Relaxed surfaces of Ti3Zr2Al19Sc4 (P4/mmm)

Miller indices refer to the conventional cell with roughly a = 4.1 Å, c = 29.2 Å. A slab's termination, or an adsorbate's site, needn't be the most stable one. Unless it was free, the lattice is the bulk crystal's, which may come from another functional.

A (117) slab (95 Al, 20 Sc, 15 Ti and 10 Zr atoms, net moment 11.1 μB), relaxed in r2SCAN+rVV10:
140
Lattice="5.7305 0 0 2.8653 35.2366 0 0 0 24.7466" pbc="T T F"
Al 1.454 14.396 7.426
Al 4.277 14.396 7.426
Al 5.731 16.951 7.382
Al 1.435 9.361 7.522
Al 4.295 9.361 7.522
Al 2.865 11.925 7.473
Al 4.334 19.418 7.451
Al 7.127 19.418 7.451
Zr 5.731 21.934 7.5
Al 4.282 34.845 7.522
Al 7.179 34.845 7.522
Al 2.865 2.198 7.565
Al 1.453 4.636 7.625
Al 4.277 4.636 7.625
Al 5.731 6.977 7.625
Sc 5.731 11.882 7.631
Sc 2.865 16.932 7.584
Al 2.865 22.134 7.627
Al 5.731 27.343 7.636
Al 4.323 29.8 7.596
Al 7.138 29.8 7.596
Al 2.865 32.375 7.564
Sc 5.731 2.14 7.728
Sc 5.731 32.338 7.712
Ti 4.266 24.589 7.84
Ti 7.195 24.589 7.84
Zr 2.865 27.314 7.856
Ti 2.865 7.007 7.951
Al 1.455 12.802 9.905
Al 4.276 12.802 9.905
Al 2.865 15.257 9.866
Sc 5.731 15.308 9.932
Al 4.326 17.817 9.852
Al 7.135 17.817 9.852
Zr 2.865 20.254 9.879
Sc 2.865 0.487 10.024
Al 5.731 0.452 9.989
Al 1.443 2.994 10.029
Al 4.287 2.994 10.029
Al 1.406 7.806 10.032
Al 4.325 7.806 10.032
Sc 2.865 10.281 10.011
Al 5.731 10.278 9.962
Al 5.731 20.493 9.991
Ti 4.298 22.969 9.998
Ti 7.163 22.969 9.998
Al 5.731 30.697 10.043
Al 4.278 33.224 9.992
Al 7.183 33.224 9.992
Al 2.865 5.362 10.062
Al 2.865 25.508 10.076
Al 4.302 28.232 10.097
Al 7.159 28.232 10.097
Sc 2.865 30.712 10.075
Ti 5.731 5.39 10.156
Zr 5.731 25.773 10.154
Zr 5.731 18.632 12.189
Al 1.431 11.178 12.332
Al 4.299 11.178 12.332
Sc 2.865 13.679 12.296
Al 5.731 13.666 12.288
Al 1.44 16.18 12.255
Al 4.291 16.18 12.255
Al 1.43 1.341 12.358
Al 4.3 1.341 12.358
Ti 2.865 3.755 12.373
Al 5.731 3.755 12.373
Al 1.43 6.17 12.389
Al 4.3 6.17 12.389
Al 2.865 8.677 12.385
Sc 5.731 8.677 12.371
Al 2.865 18.868 12.394
Ti 4.298 21.374 12.373
Ti 7.163 21.374 12.373
Al 5.731 23.88 12.353
Al 4.296 31.569 12.414
Al 7.165 31.569 12.414
Sc 2.865 34.071 12.376
Al 5.731 34.071 12.362
Al 4.305 26.568 12.491
Al 7.156 26.568 12.491
Al 2.865 29.081 12.459
Sc 5.731 29.069 12.451
Zr 2.865 24.116 12.557
Ti 5.731 2.121 14.59
Al 1.437 14.516 14.65
Al 4.294 14.516 14.65
Zr 2.865 16.975 14.593
Al 2.865 2.149 14.685
Al 1.443 4.517 14.717
Al 4.287 4.517 14.717
Sc 2.865 7.024 14.723
Sc 5.731 12.035 14.672
Al 2.865 12.05 14.704
Al 5.731 17.239 14.671
Ti 4.298 19.778 14.749
Ti 7.163 19.778 14.749
Sc 5.731 32.467 14.736
Al 4.271 34.942 14.714
Al 7.19 34.942 14.714
Al 5.731 7.059 14.758
Al 1.412 9.523 14.754
Al 4.318 9.523 14.754
Al 2.865 22.255 14.755
Sc 2.865 27.44 14.815
Al 4.32 29.945 14.842
Al 7.141 29.945 14.842
Al 2.865 32.47 14.784
Zr 5.731 22.494 14.867
Al 4.27 24.93 14.894
Al 7.191 24.93 14.894
Al 5.731 27.49 14.881
Ti 2.865 0.504 16.796
Zr 5.731 15.434 16.89
Ti 4.33 18.158 16.906
Ti 7.131 18.158 16.906
Sc 5.731 5.371 17.019
Sc 2.865 10.41 17.035
Al 5.731 0.534 17.121
Al 1.453 2.875 17.122
Al 4.277 2.875 17.122
Al 2.865 15.405 17.111
Al 5.731 20.614 17.119
Sc 2.865 30.866 17.116
Al 2.865 5.313 17.181
Al 1.416 7.903 17.225
Al 4.314 7.903 17.225
Al 5.731 10.373 17.182
Al 1.458 12.948 17.151
Al 4.272 12.948 17.151
Zr 2.865 20.814 17.247
Sc 5.731 25.816 17.163
Al 4.301 33.387 17.225
Al 7.16 33.387 17.225
Al 4.262 23.329 17.295
Al 7.199 23.329 17.295
Al 4.319 28.352 17.32
Al 7.142 28.352 17.32
Al 5.731 30.823 17.274
Al 2.865 25.797 17.365

A (001) slab (19 Al, 4 Sc, 3 Ti and 2 Zr atoms, net moment 1 μB), relaxed in r2SCAN+rVV10 with the first 16 atoms held:
28
Lattice="4.0521 0 0 0 4.0521 0 0 0 41.9287" pbc="T T F"
Sc 0 0 13.432
Al 2.026 2.026 13.438
Al 2.026 0 15.491
Al 0 2.026 15.491
Sc 0 0 17.542
Al 2.026 2.026 17.533
Al 2.026 0 19.596
Al 0 2.026 19.596
Zr 0 0 21.577
Al 2.026 2.026 21.89
Ti 2.026 0 23.93
Ti 0 2.026 23.93
Al 2.026 2.026 25.97
Zr 0 0 26.284
Al 2.026 0 28.264
Al 0 2.026 28.264
Al 2.026 0 7.449
Al 0 2.026 7.449
Ti 0 0 9.448
Al 2.026 2.026 9.396
Al 2.026 0 11.379
Al 0 2.026 11.379
Sc 0 0 30.325
Al 2.026 2.026 30.329
Al 2.026 0 32.409
Al 0 2.026 32.409
Al 2.026 2.026 34.359
Sc 0 0 34.476

A (100) slab (57 Al, 12 Sc, 9 Ti and 6 Zr atoms, net moment 6.9 μB), relaxed in r2SCAN+rVV10 with the first 28 atoms held:
84
Lattice="4.0521 0 0 0 28.9714 0 0 0 25.1302" pbc="T T F"
Ti 0 0 11.552
Al 2.026 2.04 11.552
Al 0 4.334 11.552
Al 2.026 6.397 11.552
Al 0 8.439 11.552
Al 2.026 10.492 11.552
Al 0 12.541 11.552
Al 2.026 14.486 11.552
Al 0 16.43 11.552
Al 2.026 18.479 11.552
Al 0 20.532 11.552
Al 2.026 22.574 11.552
Al 0 24.637 11.552
Al 2.026 26.931 11.552
Ti 2.026 0 13.578
Zr 0 2.353 13.578
Al 2.026 4.334 13.578
Sc 0 6.388 13.578
Al 2.026 8.439 13.578
Sc 0 10.499 13.578
Al 2.026 12.541 13.578
Ti 0 14.486 13.578
Al 2.026 16.43 13.578
Sc 0 18.473 13.578
Al 2.026 20.532 13.578
Sc 0 22.583 13.578
Al 2.026 24.637 13.578
Zr 0 26.618 13.578
Al 0 4.311 7.428
Al 2.026 6.37 7.424
Al 0 8.44 7.432
Al 0 20.531 7.432
Al 2.026 22.602 7.424
Al 0 24.661 7.428
Al 2.026 10.461 7.457
Al 0 12.55 7.497
Al 2.026 14.486 7.49
Al 0 16.422 7.497
Al 2.026 18.51 7.457
Ti 0 0 7.617
Al 2.026 2.248 7.563
Al 2.026 26.724 7.563
Ti 2.026 0 9.426
Zr 0 2.348 9.539
Al 2.026 4.354 9.495
Sc 0 6.378 9.507
Al 2.026 8.432 9.491
Sc 0 10.494 9.531
Al 2.026 12.543 9.492
Al 2.026 16.428 9.492
Sc 0 18.478 9.531
Al 2.026 20.54 9.491
Sc 0 22.593 9.507
Al 2.026 24.618 9.495
Zr 0 26.624 9.539
Ti 0 14.486 9.585
Ti 0 0 15.545
Al 2.026 2.059 15.612
Al 0 4.308 15.648
Al 0 12.507 15.607
Al 2.026 14.486 15.575
Al 0 16.464 15.607
Al 0 24.663 15.648
Al 2.026 26.913 15.612
Al 2.026 6.373 15.661
Al 0 8.424 15.66
Al 2.026 10.477 15.655
Al 2.026 18.494 15.655
Al 0 20.547 15.66
Al 2.026 22.599 15.661
Ti 2.026 0 17.425
Ti 0 14.486 17.416
Zr 0 2.205 17.634
Al 2.026 4.241 17.581
Al 2.026 8.421 17.587
Al 2.026 12.596 17.616
Al 2.026 16.376 17.616
Al 2.026 20.55 17.587
Al 2.026 24.73 17.581
Zr 0 26.766 17.634
Sc 0 6.332 17.713
Sc 0 10.51 17.696
Sc 0 18.462 17.696
Sc 0 22.639 17.713

A (113) slab (76 Al, 16 Sc, 12 Ti and 8 Zr atoms, net moment 4.7 μB), relaxed in r2SCAN+rVV10 with the first 42 atoms held:
112
Lattice="5.7305 0 0 2.8653 30.2197 0 0 0 25.7298" pbc="T T F"
Al 1.433 1.303 10.776
Al 4.298 1.303 10.776
Al 4.298 22.397 11.057
Al 7.163 22.397 11.057
Sc 2.865 7.62 11.156
Al 5.731 7.614 11.154
Al 1.433 13.714 11.469
Al 4.298 13.714 11.469
Al 5.731 28.915 11.497
Zr 2.865 29.216 11.586
Al 2.865 20.012 11.844
Sc 5.731 20.02 11.846
Al 1.433 5.238 11.943
Al 4.298 5.238 11.943
Ti 2.865 11.442 12.29
Al 5.731 11.442 12.29
Ti 4.298 26.552 12.29
Ti 7.163 26.552 12.29
Al 4.298 17.647 12.636
Al 7.163 17.647 12.636
Al 2.865 2.873 12.736
Sc 5.731 2.864 12.733
Zr 5.731 23.888 12.994
Al 1.433 9.171 13.11
Al 4.298 9.171 13.11
Al 2.865 24.189 13.083
Sc 2.865 15.265 13.424
Al 5.731 15.271 13.426
Al 1.433 0.488 13.523
Al 4.298 0.488 13.523
Al 4.298 21.582 13.804
Al 7.163 21.582 13.804
Al 2.865 6.799 13.901
Sc 5.731 6.805 13.903
Al 1.433 12.899 14.216
Al 4.298 12.899 14.216
Al 2.865 28.1 14.244
Zr 5.731 28.401 14.333
Sc 2.865 19.205 14.593
Al 5.731 19.197 14.59
Al 1.433 4.423 14.69
Al 4.298 4.423 14.69
Al 2.865 25.555 7.527
Zr 5.731 25.805 7.639
Al 1.445 10.808 7.724
Al 4.285 10.808 7.724
Al 5.731 16.754 7.875
Sc 2.865 16.874 7.901
Al 1.399 1.953 8.109
Al 4.332 1.953 8.109
Al 2.865 8.46 8.21
Al 4.354 23.297 8.232
Al 7.107 23.297 8.232
Sc 5.731 8.466 8.445
Al 2.865 29.853 8.647
Al 1.437 14.479 8.654
Al 4.294 14.479 8.654
Zr 5.731 29.836 8.876
Al 5.731 20.932 8.975
Al 1.42 6.051 9.063
Al 4.31 6.051 9.063
Sc 2.865 20.899 9.08
Al 2.865 12.283 9.487
Ti 4.33 27.342 9.626
Ti 7.131 27.342 9.626
Al 5.731 3.712 9.711
Ti 5.731 12.259 9.681
Al 4.317 18.496 9.759
Al 7.145 18.496 9.759
Sc 2.865 3.689 9.979
Zr 2.865 24.762 10.341
Al 5.731 24.981 10.34
Al 1.463 9.984 10.363
Al 4.268 9.984 10.363
Al 2.865 16.097 10.659
Sc 5.731 16.104 10.735
Ti 5.731 10.623 14.921
Al 2.865 10.657 14.986
Ti 4.301 25.752 15.053
Ti 7.16 25.752 15.053
Sc 2.865 2.037 15.402
Al 4.263 16.836 15.404
Al 7.198 16.836 15.404
Al 5.731 2.109 15.515
Zr 2.865 23.079 15.694
Al 1.403 8.349 15.9
Al 4.327 8.349 15.9
Al 5.731 23.235 15.874
Sc 5.731 14.46 16.147
Al 4.327 29.911 16.349
Al 7.134 29.911 16.349
Al 2.865 14.434 16.407
Al 5.731 5.907 16.74
Sc 2.865 6.014 16.658
Al 4.322 20.837 16.719
Al 7.139 20.837 16.719
Al 1.451 12.096 17.009
Al 4.279 12.096 17.009
Al 5.731 27.334 17.014
Zr 2.865 27.604 17.09
Sc 5.731 18.411 17.3
Al 1.408 3.642 17.519
Al 4.323 3.642 17.519
Ti 2.865 9.861 17.526
Al 2.865 18.427 17.516
Ti 4.299 25 17.524
Ti 7.163 25 17.524
Al 5.731 9.897 17.786
Al 4.254 16.121 18.063
Al 7.207 16.121 18.063
Sc 5.731 1.21 18.244
Al 2.865 1.404 18.274
